Relaxed structures from a DFT study of interstitial N at the coincidence interface of C54 TiSi2(001) with Ti-terminated TiN(111)

They can include metastable forms and reference structures, such as a clean host or a free molecule. Learned potentials proposed many of the starting structures, and made any amorphous part.

A periodic cell (N58Si84Ti118), relaxed in r2SCAN with the first 59 atoms held:
260
Lattice="11.873 4.1324 0 2.3153 12.3972 0 -0.4881 -0.3071 22.7451" pbc="T T T"
N 1.489 0.721 18.71
N 5.993 2.881 18.668
N 3.136 3.07 18.7
N 7.623 5.269 18.695
N 4.684 5.479 18.718
N 9.222 7.666 18.739
N 3.45 8.088 18.72
N 10.833 10.036 18.676
N 7.937 10.29 18.726
N 2.166 10.709 18.737
N 12.441 12.46 18.709
N 9.554 12.662 18.678
N 6.671 12.865 18.701
N 11.152 15.067 18.676
N 10.489 5.062 18.759
N 1.853 5.725 18.753
N 12.097 7.457 18.769
N 6.315 7.886 18.763
N 5.061 10.464 18.775
Ti 6.109 4.567 19.762
Ti 10.93 11.698 19.77
Ti 0.026 -0.016 19.913
Ti 4.564 2.109 19.883
Ti 1.655 2.391 19.912
Ti 8.968 4.285 19.94
Ti 7.717 6.919 19.888
Ti 4.81 7.104 19.927
Ti 12.232 9.164 19.925
Ti 9.324 9.356 19.869
Ti 3.497 9.743 19.923
Ti 8.077 11.992 19.931
Ti 5.141 12.143 19.874
Ti 12.467 14.15 19.894
Ti 9.672 14.332 19.906
Ti 3.227 4.673 19.955
Ti 10.572 6.721 20.025
Ti 1.941 7.447 19.95
Ti 6.492 9.552 20.028
Si 1.203 1.204 22.134
Si 3.486 2.709 22.093
Si 8.522 5.519 22.101
Si 6.182 6.657 22.086
Si 1.659 9.376 22.079
Si 10.833 9.557 22.088
Si 8.543 10.79 22.101
Si 3.856 11.013 22.117
Si 8.488 13.602 22.071
Si 10.798 15.091 22.109
Si 3.765 5.577 22.229
Si 1.316 6.602 22.236
Ti 6.071 3.892 22.257
Ti 1.279 3.96 22.319
Ti 10.782 3.991 22.339
Ti 3.899 8.213 22.34
Ti 8.494 8.15 22.325
Ti 6.212 12.269 22.303
Ti 10.915 12.4 22.256
Si 10.831 6.714 22.496
Si 6.184 9.599 22.482
Ti 5.406 2.223 1.521
Ti 12.54 14.616 1.531
Si 3.062 3.633 1.626
Si 7.842 3.619 1.591
Si 5.349 4.966 1.599
Ti 7.785 6.345 1.613
Si 3.016 9.067 1.635
Ti 10.164 10.482 1.6
Si 7.829 11.831 1.643
Si 3.047 11.859 1.62
Si 12.589 11.879 1.599
Si 5.334 13.235 1.588
Si 10.098 13.224 1.577
Ti 0.691 2.19 1.712
Si 10.113 4.991 1.685
Ti 3.03 6.35 1.682
Si 5.464 7.728 1.699
Si 10.153 7.737 1.721
Si 7.786 9.076 1.708
Si 12.485 9.088 1.679
Ti 5.373 10.501 1.694
Ti 3.043 2.21 3.746
Si 5.466 3.586 3.735
Si 10.2 11.887 3.736
Si 7.712 13.233 3.718
Si 12.469 13.232 3.739
Ti 10.125 14.608 3.746
Si 0.631 0.786 3.803
Si 0.698 3.606 3.789
Si 10.22 3.588 3.767
Si 3.01 4.946 3.785
Si 7.75 4.927 3.776
Ti 5.414 6.313 3.788
Ti 10.165 6.33 3.826
Si 3.059 7.733 3.793
Si 7.818 7.705 3.801
Si 5.375 9.077 3.792
Si 10.133 9.106 3.782
Ti 3.014 10.475 3.773
Ti 7.784 10.48 3.788
Ti 12.533 10.496 3.77
Si 5.427 11.896 3.777
Ti 8.944 12.53 5.849
Si 4.291 1.54 5.851
Si 1.812 2.833 5.889
Si 6.574 2.877 5.909
Ti 8.985 4.247 5.931
Ti 4.226 4.255 5.904
Si 1.861 5.63 5.896
Si 6.64 5.623 5.934
Si 11.403 5.624 5.948
Si 4.173 6.99 5.894
Si 8.91 6.966 5.943
Ti 1.814 8.401 5.904
Ti 6.573 8.361 5.904
Ti 11.329 8.373 5.889
Si 8.982 9.746 5.893
Si 4.223 9.775 5.895
Si 6.535 11.123 5.874
Si 11.291 11.144 5.885
Ti 4.193 12.505 5.903
Si 11.359 13.925 5.904
Si 13.637 15.258 5.939
Si 1.946 1.478 8.015
Si 4.208 2.864 8.048
Ti 1.853 4.204 8.024
Si 4.199 5.664 8.049
Si 1.753 6.971 7.991
Si 11.252 6.997 8.015
Ti 4.187 8.382 8.001
Si 6.603 9.779 7.988
Si 11.302 9.752 7.98
Si 4.18 11.107 8.045
Si 8.946 11.116 7.955
Ti 6.567 12.536 7.954
Si 9.014 13.874 7.988
Ti 11.387 4.221 8.133
Ti 6.579 4.25 8.144
Si 9.012 5.634 8.102
Si 6.505 6.993 8.057
Ti 8.914 8.378 8.074
Si 1.892 9.757 8.094
Ti 11.321 12.507 8.078
Si 11.27 15.239 8.089
Si 7.81 11.857 9.926
Ti 0.607 2.057 10.043
Si 12.387 8.919 10.02
Ti 5.561 2.177 10.082
Ti 7.618 6.106 10.148
Ti 2.808 6.186 10.103
Ti 10.146 10.405 10.116
Ti 5.465 10.504 10.112
Si 5.458 7.843 10.152
Si 3.013 8.838 10.242
Ti 12.534 14.66 10.177
Si 3.092 3.421 10.297
Si 7.85 3.476 10.325
Si 10.15 4.974 10.33
Si 7.731 9.246 10.348
Si 3.185 11.619 10.33
Si 12.456 11.912 10.345
Si 5.589 13.235 10.275
Si 5.086 5.109 10.361
Si 9.607 7.799 10.419
Si 10.083 13.053 10.353
N 12.222 7.591 11.317
Ti 8.098 11.955 12.405
Ti 4.44 2.163 12.512
Ti 8.984 4.332 12.524
Ti 6.201 4.522 12.54
Ti 3.313 4.803 12.521
Ti 10.628 6.721 12.453
Ti 4.846 7.096 12.469
Ti 1.987 7.447 12.506
Ti 12.221 9.164 12.528
Ti 6.415 9.523 12.545
Ti 3.547 9.861 12.489
Ti 5.116 12.15 12.517
Ti 9.693 14.372 12.497
Ti -0.085 0.028 12.552
Ti 1.618 2.456 12.569
Ti 7.759 6.984 12.62
Ti 9.335 9.33 12.597
Ti 10.953 11.761 12.556
Ti 12.559 14.115 12.692
N 2.984 1.427 13.706
N 0.119 1.682 13.735
N 4.627 3.827 13.702
N 1.747 4.093 13.719
N 9.114 6.018 13.729
N 6.233 6.22 13.709
N 3.345 6.458 13.721
N 10.731 8.402 13.73
N 4.933 8.814 13.686
N 2.105 9.067 13.737
N 12.355 10.832 13.725
N 9.442 11.018 13.709
N 6.563 11.224 13.664
N 3.65 11.473 13.739
N 11.044 13.407 13.75
N 8.17 13.61 13.677
N 7.512 3.601 13.754
N 7.828 8.632 13.756
N 12.671 15.802 13.766
Ti 1.498 0.721 14.948
Ti 5.981 2.884 14.913
Ti 3.112 3.097 14.95
Ti 7.605 5.281 14.946
Ti 4.74 5.498 14.932
Ti 1.852 5.725 14.937
Ti 3.459 8.12 14.938
Ti 10.843 10.089 14.942
Ti 7.934 10.289 14.934
Ti 5.06 10.499 14.928
Ti 9.555 12.677 14.918
Ti 6.672 12.875 14.907
Ti 10.473 5.077 14.953
Ti 12.099 7.471 14.957
Ti 9.22 7.686 14.973
Ti 6.33 7.891 14.957
Ti 2.201 10.726 14.976
Ti 12.459 12.464 14.966
Ti 11.174 15.074 14.974
N -0.01 0.001 16.237
N 4.488 2.149 16.197
N 1.606 2.386 16.228
N 8.992 4.349 16.229
N 6.1 4.551 16.204
N 3.222 4.775 16.211
N 10.608 6.731 16.236
N 7.723 6.951 16.229
N 4.834 7.164 16.222
N 1.964 7.386 16.224
N 12.222 9.128 16.221
N 9.33 9.335 16.219
N 6.443 9.55 16.227
N 3.576 9.771 16.234
N 10.939 11.733 16.211
N 8.05 11.945 16.205
N 5.184 12.158 16.214
N 12.568 14.135 16.237
N 9.671 14.333 16.206
Ti 2.984 1.429 17.488
Ti 0.115 1.662 17.526
Ti 7.489 3.612 17.464
Ti 4.593 3.828 17.469
Ti 1.727 4.05 17.518
Ti 9.105 6 17.518
Ti 6.209 6.223 17.483
Ti 3.342 6.429 17.506
Ti 10.726 8.389 17.512
Ti 7.818 8.605 17.526
Ti 4.953 8.832 17.532
Ti 2.059 9.047 17.504
Ti 12.336 10.783 17.48
Ti 9.437 10.986 17.464
Ti 6.56 11.208 17.508
Ti 3.685 11.44 17.495
Ti 11.06 13.395 17.476
Ti 8.182 13.606 17.47
Ti 12.685 15.796 17.521

A periodic cell (N58Si84Ti118), relaxed in r2SCAN with the first 59 atoms held:
260
Lattice="11.873 4.1324 0 2.3153 12.3972 0 -0.4881 -0.3071 22.7451" pbc="T T T"
N 1.489 0.721 18.71
N 5.993 2.881 18.668
N 3.136 3.07 18.7
N 7.623 5.269 18.695
N 4.684 5.479 18.718
N 9.222 7.666 18.739
N 3.45 8.088 18.72
N 10.833 10.036 18.676
N 7.937 10.29 18.726
N 2.166 10.709 18.737
N 12.441 12.46 18.709
N 9.554 12.662 18.678
N 6.671 12.865 18.701
N 11.152 15.067 18.676
N 10.489 5.062 18.759
N 1.853 5.725 18.753
N 12.097 7.457 18.769
N 6.315 7.886 18.763
N 5.061 10.464 18.775
Ti 6.109 4.567 19.762
Ti 10.93 11.698 19.77
Ti 0.026 -0.016 19.913
Ti 4.564 2.109 19.883
Ti 1.655 2.391 19.912
Ti 8.968 4.285 19.94
Ti 7.717 6.919 19.888
Ti 4.81 7.104 19.927
Ti 12.232 9.164 19.925
Ti 9.324 9.356 19.869
Ti 3.497 9.743 19.923
Ti 8.077 11.992 19.931
Ti 5.141 12.143 19.874
Ti 12.467 14.15 19.894
Ti 9.672 14.332 19.906
Ti 3.227 4.673 19.955
Ti 10.572 6.721 20.025
Ti 1.941 7.447 19.95
Ti 6.492 9.552 20.028
Si 1.203 1.204 22.134
Si 3.486 2.709 22.093
Si 8.522 5.519 22.101
Si 6.182 6.657 22.086
Si 1.659 9.376 22.079
Si 10.833 9.557 22.088
Si 8.543 10.79 22.101
Si 3.856 11.013 22.117
Si 8.488 13.602 22.071
Si 10.798 15.091 22.109
Si 3.765 5.577 22.229
Si 1.316 6.602 22.236
Ti 6.071 3.892 22.257
Ti 1.279 3.96 22.319
Ti 10.782 3.991 22.339
Ti 3.899 8.213 22.34
Ti 8.494 8.15 22.325
Ti 6.212 12.269 22.303
Ti 10.915 12.4 22.256
Si 10.831 6.714 22.496
Si 6.184 9.599 22.482
Ti 5.442 2.282 1.52
Ti 12.578 14.676 1.528
Si 3.101 3.696 1.622
Si 7.882 3.682 1.582
Si 5.389 5.025 1.602
Ti 7.826 6.408 1.615
Si 3.056 9.133 1.632
Ti 10.205 10.543 1.599
Si 3.085 11.924 1.616
Si 7.867 11.896 1.643
Si 12.629 11.937 1.592
Si 5.371 13.297 1.596
Si 10.135 13.285 1.58
Ti 0.731 2.258 1.716
Si 10.153 5.059 1.686
Ti 3.072 6.41 1.677
Si 5.504 7.793 1.692
Si 10.195 7.805 1.721
Si 7.83 9.145 1.713
Si 12.524 9.15 1.686
Ti 5.414 10.569 1.698
Ti 3.106 2.29 3.749
Si 5.533 3.662 3.727
Si 10.264 11.964 3.734
Si 7.772 13.308 3.72
Si 12.533 13.314 3.73
Ti 10.19 14.686 3.741
Si 0.698 0.866 3.816
Si 0.763 3.686 3.799
Si 10.284 3.666 3.756
Si 3.074 5.023 3.783
Si 7.821 5.003 3.777
Ti 5.487 6.388 3.782
Ti 10.234 6.407 3.829
Si 3.135 7.808 3.773
Si 7.889 7.784 3.805
Si 5.452 9.155 3.792
Si 10.2 9.183 3.789
Ti 3.082 10.552 3.768
Ti 7.85 10.559 3.793
Ti 12.6 10.577 3.77
Si 5.489 11.975 3.788
Ti 9.032 12.651 5.848
Si 4.377 1.661 5.856
Si 1.907 2.958 5.905
Si 6.662 2.991 5.905
Ti 4.317 4.368 5.896
Ti 9.079 4.371 5.926
Si 6.74 5.734 5.927
Si 1.958 5.766 5.889
Si 4.265 7.106 5.877
Ti 1.911 8.525 5.868
Ti 6.672 8.477 5.913
Ti 11.425 8.505 5.904
Si 4.316 9.898 5.884
Si 9.074 9.873 5.9
Si 6.632 11.243 5.889
Si 11.376 11.261 5.885
Ti 4.282 12.642 5.928
Si 11.444 14.051 5.892
Si 13.743 15.41 5.915
Si 11.496 5.756 5.958
Si 9.011 7.094 5.954
Ti 1.969 4.369 8.01
Si 4.366 5.791 8.026
Si 1.897 7.144 7.978
Si 11.403 7.157 8.046
Ti 4.38 8.507 7.971
Si 1.934 9.903 7.982
Si 6.76 9.905 8.001
Si 11.475 9.919 8.011
Si 4.296 11.234 8.034
Si 9.082 11.257 7.955
Ti 6.652 12.672 7.96
Si 9.104 14.006 7.99
Si 2.009 1.631 8.095
Si 4.296 3.004 8.057
Ti 6.682 4.37 8.141
Ti 11.501 4.37 8.148
Si 9.14 5.76 8.09
Si 6.68 7.085 8.071
Ti 9.088 8.521 8.094
Ti 11.428 12.655 8.053
Si 11.354 15.375 8.089
Si 7.921 11.996 9.913
Si 0.818 5.097 10.044
Si 3.219 9.324 9.982
Ti 5.629 2.331 10.095
Ti 0.664 2.37 10.136
Ti 3.099 6.565 10.08
Ti 5.599 10.637 10.102
Ti 10.254 10.582 10.118
Ti 12.728 14.841 10.139
Ti 7.931 6.353 10.167
Si 5.774 7.997 10.193
Si 3.053 3.521 10.302
Si 7.914 3.647 10.315
Si 5.217 5.163 10.333
Si 10.265 7.968 10.339
Si 3.392 11.935 10.344
Si 10.212 13.217 10.322
Si 5.691 13.339 10.312
Si 10.285 5.097 10.37
Si 7.939 9.267 10.353
Si 12.446 12.167 10.399
N 3.317 8.094 11.332
Ti 4.811 7.115 12.435
Ti 12.12 9.072 12.447
Ti 8.059 11.919 12.398
Ti 4.445 2.142 12.515
Ti 9.008 4.335 12.523
Ti 3.272 4.766 12.52
Ti 10.58 6.668 12.499
Ti 6.432 9.495 12.519
Ti 3.534 9.783 12.453
Ti 5.121 12.13 12.52
Ti 9.681 14.38 12.495
Ti -0.076 0.014 12.558
Ti 1.644 2.381 12.576
Ti 6.188 4.516 12.556
Ti 1.943 7.385 12.591
Ti 9.331 9.302 12.57
Ti 10.924 11.727 12.58
Ti 7.7 6.954 12.671
Ti 12.527 14.072 12.652
N 2.983 1.406 13.726
N 0.111 1.656 13.733
N 4.616 3.818 13.693
N 1.717 4.056 13.674
N 6.204 6.198 13.721
N 3.331 6.425 13.729
N 10.701 8.357 13.735
N 4.927 8.803 13.699
N 2.077 9.038 13.741
N 12.301 10.742 13.699
N 9.416 10.99 13.706
N 6.55 11.196 13.673
N 3.648 11.441 13.734
N 11.023 13.388 13.747
N 8.165 13.594 13.672
N 7.512 3.594 13.751
N 9.097 5.998 13.756
N 7.821 8.614 13.76
N 12.67 15.766 13.755
Ti 5.969 2.873 14.913
Ti 3.101 3.093 14.943
Ti 4.729 5.486 14.931
Ti 1.811 5.684 14.936
Ti 12.095 7.442 14.936
Ti 3.441 8.091 14.948
Ti 10.828 10.054 14.934
Ti 7.921 10.264 14.936
Ti 5.05 10.49 14.926
Ti 9.543 12.66 14.917
Ti 6.671 12.863 14.904
Ti 1.486 0.701 14.951
Ti 10.474 5.052 14.96
Ti 7.595 5.263 14.964
Ti 9.213 7.672 14.978
Ti 6.323 7.863 14.967
Ti 2.186 10.701 14.968
Ti 12.424 12.429 14.969
Ti 11.166 15.054 14.961
N -0.013 -0.016 16.236
N 4.48 2.14 16.196
N 1.602 2.376 16.225
N 8.99 4.333 16.23
N 6.092 4.54 16.209
N 3.21 4.761 16.209
N 10.604 6.717 16.236
N 7.716 6.939 16.239
N 4.822 7.152 16.227
N 1.95 7.367 16.223
N 12.207 9.106 16.221
N 9.315 9.322 16.228
N 6.434 9.54 16.227
N 3.569 9.759 16.23
N 10.925 11.713 16.213
N 8.044 11.934 16.205
N 5.182 12.146 16.214
N 12.562 14.115 16.228
N 9.666 14.322 16.203
Ti 2.981 1.423 17.485
Ti 0.113 1.657 17.528
Ti 7.488 3.606 17.465
Ti 4.59 3.824 17.467
Ti 1.721 4.044 17.515
Ti 9.101 5.995 17.519
Ti 6.203 6.218 17.488
Ti 3.336 6.42 17.506
Ti 10.723 8.385 17.508
Ti 7.812 8.6 17.529
Ti 4.949 8.828 17.529
Ti 2.056 9.04 17.502
Ti 12.333 10.776 17.481
Ti 9.434 10.981 17.462
Ti 6.557 11.203 17.509
Ti 3.681 11.431 17.498
Ti 11.058 13.39 17.472
Ti 8.181 13.602 17.473
Ti 12.683 15.787 17.519

A periodic cell (N58Si84Ti118), relaxed in r2SCAN with the first 59 atoms held:
260
Lattice="11.873 4.1324 0 2.3153 12.3972 0 -0.4881 -0.3071 22.7451" pbc="T T T"
N 1.489 0.721 18.71
N 5.993 2.881 18.668
N 3.136 3.07 18.7
N 7.623 5.269 18.695
N 4.684 5.479 18.718
N 9.222 7.666 18.739
N 3.45 8.088 18.72
N 10.833 10.036 18.676
N 7.937 10.29 18.726
N 2.166 10.709 18.737
N 12.441 12.46 18.709
N 9.554 12.662 18.678
N 6.671 12.865 18.701
N 11.152 15.067 18.676
N 10.489 5.062 18.759
N 1.853 5.725 18.753
N 12.097 7.457 18.769
N 6.315 7.886 18.763
N 5.061 10.464 18.775
Ti 6.109 4.567 19.762
Ti 10.93 11.698 19.77
Ti 0.026 -0.016 19.913
Ti 4.564 2.109 19.883
Ti 1.655 2.391 19.912
Ti 8.968 4.285 19.94
Ti 7.717 6.919 19.888
Ti 4.81 7.104 19.927
Ti 12.232 9.164 19.925
Ti 9.324 9.356 19.869
Ti 3.497 9.743 19.923
Ti 8.077 11.992 19.931
Ti 5.141 12.143 19.874
Ti 12.467 14.15 19.894
Ti 9.672 14.332 19.906
Ti 3.227 4.673 19.955
Ti 10.572 6.721 20.025
Ti 1.941 7.447 19.95
Ti 6.492 9.552 20.028
Si 1.203 1.204 22.134
Si 3.486 2.709 22.093
Si 8.522 5.519 22.101
Si 6.182 6.657 22.086
Si 1.659 9.376 22.079
Si 10.833 9.557 22.088
Si 8.543 10.79 22.101
Si 3.856 11.013 22.117
Si 8.488 13.602 22.071
Si 10.798 15.091 22.109
Si 3.765 5.577 22.229
Si 1.316 6.602 22.236
Ti 6.071 3.892 22.257
Ti 1.279 3.96 22.319
Ti 10.782 3.991 22.339
Ti 3.899 8.213 22.34
Ti 8.494 8.15 22.325
Ti 6.212 12.269 22.303
Ti 10.915 12.4 22.256
Si 10.831 6.714 22.496
Si 6.184 9.599 22.482
Ti 5.422 2.255 1.521
Ti 12.557 14.647 1.53
Si 3.08 3.665 1.625
Si 7.859 3.652 1.589
Si 5.368 4.998 1.604
Ti 7.804 6.377 1.615
Si 3.034 9.101 1.637
Ti 10.183 10.515 1.595
Si 3.065 11.888 1.618
Si 7.848 11.867 1.643
Si 12.609 11.911 1.595
Si 5.352 13.267 1.59
Si 10.114 13.257 1.576
Ti 0.709 2.223 1.711
Si 10.13 5.022 1.684
Ti 3.05 6.382 1.682
Si 5.482 7.762 1.7
Si 10.17 7.77 1.716
Si 7.805 9.112 1.71
Si 12.503 9.121 1.677
Ti 5.393 10.535 1.697
Ti 3.071 2.248 3.749
Si 5.493 3.628 3.737
Si 10.226 11.928 3.728
Si 7.733 13.273 3.72
Si 12.497 13.275 3.738
Ti 10.15 14.647 3.743
Si 0.656 0.825 3.803
Si 0.725 3.648 3.781
Si 10.246 3.628 3.765
Si 3.04 4.983 3.787
Si 7.775 4.965 3.781
Ti 5.444 6.353 3.793
Ti 10.189 6.371 3.818
Si 7.844 7.747 3.802
Si 3.09 7.773 3.791
Si 5.407 9.118 3.798
Si 10.163 9.147 3.771
Ti 3.043 10.516 3.777
Ti 7.81 10.522 3.788
Ti 12.561 10.536 3.764
Si 5.454 11.935 3.784
Ti 8.989 12.595 5.838
Si 4.325 1.601 5.871
Si 1.845 2.885 5.889
Si 6.611 2.932 5.912
Ti 4.258 4.304 5.916
Ti 9.025 4.311 5.935
Si 1.901 5.708 5.881
Si 6.68 5.68 5.943
Si 11.436 5.692 5.936
Si 8.955 7.03 5.941
Si 4.216 7.056 5.9
Ti 6.616 8.419 5.914
Ti 11.37 8.442 5.876
Ti 1.861 8.477 5.899
Si 4.266 9.839 5.897
Si 9.015 9.784 5.871
Si 6.584 11.19 5.889
Si 11.335 11.213 5.872
Ti 4.226 12.571 5.906
Si 11.401 13.998 5.895
Si 13.684 15.334 5.94
Si 9.073 11.158 7.894
Si 1.959 1.576 8.022
Ti 1.903 4.286 7.985
Si 1.826 7.056 7.983
Si 11.299 7.088 8
Ti 4.256 8.45 8.011
Si 6.683 9.841 7.993
Si 11.397 9.835 7.973
Si 4.262 11.183 8.035
Ti 6.617 12.6 7.99
Si 9.068 13.935 7.984
Si 4.229 2.924 8.092
Ti 11.414 4.327 8.133
Si 4.267 5.729 8.052
Si 9.045 5.709 8.098
Si 6.559 7.046 8.083
Ti 8.996 8.442 8.079
Si 1.943 9.837 8.081
Ti 11.394 12.583 8.059
Si 11.322 15.306 8.096
Ti 6.626 4.309 8.15
Si 8.024 11.796 9.867
Si 12.5 9.021 9.965
Ti 0.583 2.168 10.102
Ti 5.639 2.288 10.091
Ti 2.896 6.286 10.098
Ti 5.545 10.544 10.102
Ti 10.217 10.495 10.103
Ti 7.739 6.239 10.177
Si 5.508 7.905 10.193
Si 3.06 8.883 10.242
Ti 12.665 14.806 10.18
Si 2.943 3.552 10.299
Si 7.916 3.566 10.321
Si 10.12 5.077 10.334
Si 10.077 7.848 10.337
Si 3.287 11.734 10.28
Si 10.215 13.151 10.333
Si 5.128 5.133 10.363
Si 7.846 9.109 10.358
Si 12.503 12.02 10.355
Si 6.14 13.039 10.463
N 1.357 0.815 11.296
Ti 12.175 9.111 12.418
Ti 8.057 11.955 12.394
Ti 4.473 2.159 12.54
Ti 8.998 4.331 12.536
Ti 6.201 4.518 12.546
Ti 3.284 4.788 12.526
Ti 10.551 6.692 12.524
Ti 4.846 7.085 12.479
Ti 1.986 7.424 12.511
Ti 6.43 9.509 12.532
Ti 3.556 9.838 12.5
Ti 5.092 12.162 12.536
Ti 9.702 14.378 12.496
Ti -0.068 0.028 12.566
Ti 1.637 2.369 12.585
Ti 9.337 9.314 12.57
Ti 10.948 11.739 12.555
Ti 7.733 6.971 12.66
Ti 12.55 14.094 12.672
N 2.983 1.42 13.736
N 4.625 3.832 13.705
N 1.726 4.077 13.67
N 6.222 6.208 13.728
N 3.341 6.445 13.72
N 10.723 8.379 13.718
N 4.937 8.806 13.688
N 2.098 9.049 13.726
N 12.348 10.778 13.676
N 9.432 11.004 13.69
N 6.57 11.205 13.678
N 11.039 13.391 13.743
N 8.174 13.599 13.682
N 0.103 1.672 13.753
N 7.512 3.597 13.76
N 9.103 5.999 13.765
N 7.828 8.63 13.762
N 3.641 11.456 13.751
N 12.662 15.778 13.777
Ti 5.978 2.877 14.918
Ti 4.731 5.491 14.937
Ti 1.836 5.703 14.913
Ti 12.104 7.471 14.94
Ti 3.453 8.11 14.938
Ti 10.843 10.061 14.913
Ti 7.942 10.279 14.933
Ti 5.064 10.485 14.929
Ti 9.554 12.663 14.912
Ti 6.671 12.871 14.918
Ti 1.482 0.708 14.974
Ti 3.108 3.114 14.953
Ti 10.469 5.057 14.974
Ti 7.604 5.275 14.963
Ti 9.217 7.685 14.98
Ti 6.322 7.888 14.966
Ti 2.19 10.7 14.976
Ti 12.453 12.442 14.952
Ti 11.168 15.053 14.972
N -0.013 -0.011 16.245
N 4.484 2.145 16.198
N 1.603 2.383 16.228
N 8.989 4.338 16.235
N 6.096 4.547 16.208
N 3.214 4.773 16.211
N 10.609 6.725 16.235
N 7.72 6.947 16.238
N 4.829 7.159 16.226
N 1.959 7.377 16.217
N 12.217 9.121 16.212
N 9.331 9.333 16.222
N 6.443 9.547 16.229
N 3.574 9.763 16.235
N 10.939 11.719 16.201
N 8.05 11.939 16.203
N 5.184 12.151 16.219
N 12.563 14.115 16.233
N 9.667 14.323 16.208
Ti 2.983 1.428 17.49
Ti 0.113 1.662 17.532
Ti 7.489 3.607 17.467
Ti 4.59 3.824 17.469
Ti 1.723 4.047 17.515
Ti 9.104 5.999 17.524
Ti 6.206 6.221 17.489
Ti 3.338 6.423 17.502
Ti 10.725 8.388 17.506
Ti 7.816 8.604 17.528
Ti 4.95 8.831 17.531
Ti 2.058 9.042 17.503
Ti 12.335 10.778 17.474
Ti 9.438 10.983 17.462
Ti 6.56 11.205 17.509
Ti 3.683 11.434 17.5
Ti 11.059 13.392 17.474
Ti 8.183 13.604 17.471
Ti 12.684 15.79 17.521
